Relaxed structures: P-6m2 WC(10-10) on F-43m AlSb(110)

10 cells of WC(10-10) on 3 of AlSb(110), with [1-216] along [001]; the film is strained by +1.4% and −3.4% in the plane and +0.6% along its normal. The learned potential PET-MAD placed the film on the substrate, for up to three pairs of terminations. DFT then relaxed up to 6 Å on each side of the interface, with the rest of the substrate held and the rest of the film rigid, and the same atoms of each slab alone.

The interface (33 Al, 50 C, 33 Sb and 50 W atoms), relaxed in r2SCAN+rVV10:
166
Lattice="0 6.1652 0 -13.0783 0 0 0 0 48" pbc="T T F"
Sb -10.903 1.735 6.672
Sb -6.543 1.735 6.672
Sb -2.184 1.735 6.672
Al -8.726 0.486 7.482
Al -4.366 0.486 7.482
Al -0.007 0.486 7.482
Al -10.896 3.056 9
Al -6.537 3.056 9
Al -2.177 3.056 9
Sb -13.076 4.606 9.138
Sb -8.717 4.606 9.138
Sb -4.357 4.606 9.138
Al -8.72 0.02 11.298
Al -4.36 0.02 11.298
Al -0.001 0.02 11.298
Sb -10.897 1.57 11.252
Sb -6.538 1.57 11.252
Sb -2.178 1.57 11.252
Al -10.899 3.083 13.455
Al -6.539 3.083 13.455
Al -2.18 3.083 13.455
Sb -8.719 4.624 13.455
Sb -4.359 4.624 13.455
Sb 0 4.624 13.455
Al -8.719 0 15.635
Al -4.359 0 15.635
Al 0 0 15.635
Sb -10.899 1.541 15.635
Sb -6.539 1.541 15.635
Sb -2.18 1.541 15.635
Al -10.899 3.083 17.814
Al -6.539 3.083 17.814
Al -2.18 3.083 17.814
Sb -8.719 4.624 17.814
Sb -4.359 4.624 17.814
Sb 0 4.624 17.814
Al -8.719 0 19.994
Al -4.359 0 19.994
Al 0 0 19.994
Sb -10.899 1.541 19.994
Sb -6.539 1.541 19.994
Sb -2.18 1.541 19.994
Al -10.899 3.083 22.174
Al -6.539 3.083 22.174
Al -2.18 3.083 22.174
Sb -8.719 4.624 22.174
Sb -4.359 4.624 22.174
Sb 0 4.624 22.174
Al -8.663 0.039 24.328
Sb -10.905 1.439 24.253
Al -0.052 6.162 24.327
Sb -6.491 1.564 24.374
Sb -2.196 1.554 24.377
Al -4.34 6.133 24.394
Al -10.943 3.112 26.254
Sb -13.076 4.571 26.45
Sb -8.789 4.598 26.427
Al -2.166 3.04 26.606
Al -6.571 3.132 26.55
Sb -4.311 4.583 26.612
Sb -6.75 1.237 28.404
Sb -10.596 1.749 28.486
Sb -1.702 1.201 28.636
Al -12.48 5.929 28.65
Al -8.756 5.418 28.943
Al -4.594 5.867 28.902
C -3.123 0.377 30.29
C -8.299 4.106 30.44
C -9.545 0.309 30.531
C -6.979 1.632 30.533
C -0.498 1.619 30.5
C -10.903 2.791 30.465
C -12.217 5.29 30.474
C -5.644 5.308 30.493
C -4.376 2.872 30.634
C -1.756 4.076 30.613
W -8.941 2.239 31.234
W -12.895 3.459 31.239
W -11.572 0.98 31.255
W -5.027 1.038 31.283
W -2.431 2.246 31.263
W -6.316 3.491 31.257
W -10.264 4.678 31.252
W -3.7 4.676 31.275
W -7.618 5.926 31.306
W -1.11 5.884 31.271
C -8.3 1 32.943
C -1.763 0.987 32.926
C -12.222 2.22 32.917
C -9.602 3.448 32.925
C -6.983 4.687 32.945
C -0.444 4.69 32.941
C -10.914 5.92 32.929
C -4.368 5.931 32.935
C -5.684 2.231 32.963
C -3.062 3.458 32.972
W -12.871 0.374 33.784
W -6.332 0.377 33.798
W -10.259 1.606 33.779
W -3.72 1.609 33.792
W -7.648 2.842 33.784
W -1.103 2.836 33.786
W -11.564 4.069 33.781
W -5.026 4.08 33.796
W -8.954 5.306 33.785
W -2.406 5.309 33.792
C -9.602 0.374 35.467
C -3.063 0.374 35.467
C -6.987 1.607 35.467
C -0.448 1.607 35.467
C -10.91 2.84 35.467
C -4.371 2.84 35.467
C -8.295 4.073 35.467
C -1.755 4.073 35.467
C -12.218 5.306 35.467
C -5.679 5.306 35.467
W -11.567 0.992 36.316
W -5.027 0.992 36.316
W -8.951 2.225 36.316
W -2.412 2.225 36.316
W -12.874 3.458 36.316
W -6.335 3.458 36.316
W -10.259 4.691 36.316
W -3.72 4.691 36.316
W -7.643 5.924 36.316
W -1.104 5.924 36.316
C -8.298 0.991 37.996
C -1.759 0.991 37.996
C -12.222 2.224 37.996
C -5.682 2.224 37.996
C -9.606 3.457 37.996
C -3.067 3.457 37.996
C -6.99 4.69 37.996
C -0.451 4.69 37.996
C -10.914 5.923 37.996
C -4.375 5.923 37.996
W -12.876 0.375 38.859
W -6.336 0.375 38.859
W -10.26 1.608 38.859
W -3.721 1.608 38.859
W -7.644 2.841 38.859
W -1.105 2.841 38.859
W -11.568 4.074 38.859
W -5.029 4.074 38.859
W -8.952 5.307 38.859
W -2.413 5.307 38.859
C -9.61 0.372 40.562
C -3.07 0.372 40.562
C -6.994 1.605 40.562
C -0.455 1.605 40.562
C -10.917 2.838 40.562
C -4.378 2.838 40.562
C -8.302 4.071 40.562
C -1.763 4.071 40.562
C -12.225 5.304 40.562
C -5.686 5.304 40.562
W -11.57 0.99 41.309
W -5.031 0.99 41.309
W -8.955 2.223 41.309
W -2.416 2.223 41.309
W -12.878 3.456 41.309
W -6.339 3.456 41.309
W -10.263 4.689 41.309
W -3.723 4.689 41.309
W -7.647 5.922 41.309
W -1.108 5.922 41.309

The strained slab of P-6m2 WC(10-10) alone (50 C and 50 W atoms), relaxed in r2SCAN+rVV10:
100
Lattice="0 6.1652 0 -13.0783 0 0 0 0 24" pbc="T T F"
C -9.593 0.355 6.638
C -3.054 0.355 6.638
C -6.978 1.588 6.638
C -0.438 1.588 6.638
C -10.901 2.821 6.638
C -4.362 2.821 6.638
C -8.285 4.054 6.638
C -1.746 4.054 6.638
C -12.209 5.287 6.638
C -5.67 5.287 6.638
W -11.555 0.972 7.267
W -5.016 0.972 7.267
W -8.94 2.205 7.267
W -2.4 2.205 7.267
W -12.863 3.438 7.267
W -6.324 3.438 7.267
W -10.247 4.671 7.267
W -3.708 4.671 7.267
W -7.632 5.904 7.267
W -1.092 5.904 7.267
C -8.286 0.971 8.98
C -1.747 0.971 8.98
C -12.209 2.204 8.98
C -5.67 2.204 8.98
C -9.594 3.437 8.98
C -3.055 3.437 8.98
C -6.978 4.67 8.98
C -0.439 4.67 8.98
C -10.902 5.904 8.98
C -4.362 5.904 8.98
W -12.863 0.355 9.82
W -6.324 0.355 9.82
W -10.247 1.588 9.82
W -3.708 1.588 9.82
W -7.632 2.821 9.82
W -1.093 2.821 9.82
W -11.555 4.054 9.82
W -5.016 4.054 9.82
W -8.94 5.287 9.82
W -2.4 5.287 9.82
C -9.593 0.355 11.502
C -3.053 0.355 11.502
C -6.977 1.588 11.502
C -0.438 1.588 11.502
C -10.9 2.821 11.502
C -4.361 2.821 11.502
C -8.285 4.054 11.502
C -1.746 4.054 11.502
C -12.208 5.287 11.502
C -5.669 5.287 11.502
W -11.557 0.972 12.351
W -5.018 0.972 12.351
W -8.941 2.205 12.351
W -2.402 2.205 12.351
W -12.865 3.438 12.351
W -6.325 3.438 12.351
W -10.249 4.671 12.351
W -3.71 4.671 12.351
W -7.633 5.905 12.351
W -1.094 5.905 12.351
C -8.288 0.972 14.031
C -1.749 0.972 14.031
C -12.212 2.205 14.031
C -5.672 2.205 14.031
C -9.596 3.438 14.031
C -3.057 3.438 14.031
C -6.98 4.671 14.031
C -0.441 4.671 14.031
C -10.904 5.904 14.031
C -4.365 5.904 14.031
W -12.866 0.356 14.893
W -6.327 0.356 14.893
W -10.25 1.589 14.893
W -3.711 1.589 14.893
W -7.635 2.822 14.893
W -1.095 2.822 14.893
W -11.558 4.055 14.893
W -5.019 4.055 14.893
W -8.942 5.288 14.893
W -2.403 5.288 14.893
C -9.6 0.353 16.597
C -3.061 0.353 16.597
C -6.984 1.586 16.597
C -0.445 1.586 16.597
C -10.908 2.819 16.597
C -4.368 2.819 16.597
C -8.292 4.052 16.597
C -1.753 4.052 16.597
C -12.215 5.285 16.597
C -5.676 5.285 16.597
W -11.561 0.97 17.344
W -5.021 0.97 17.344
W -8.945 2.203 17.344
W -2.406 2.203 17.344
W -12.868 3.436 17.344
W -6.329 3.436 17.344
W -10.253 4.669 17.344
W -3.714 4.669 17.344
W -7.637 5.902 17.344
W -1.098 5.902 17.344
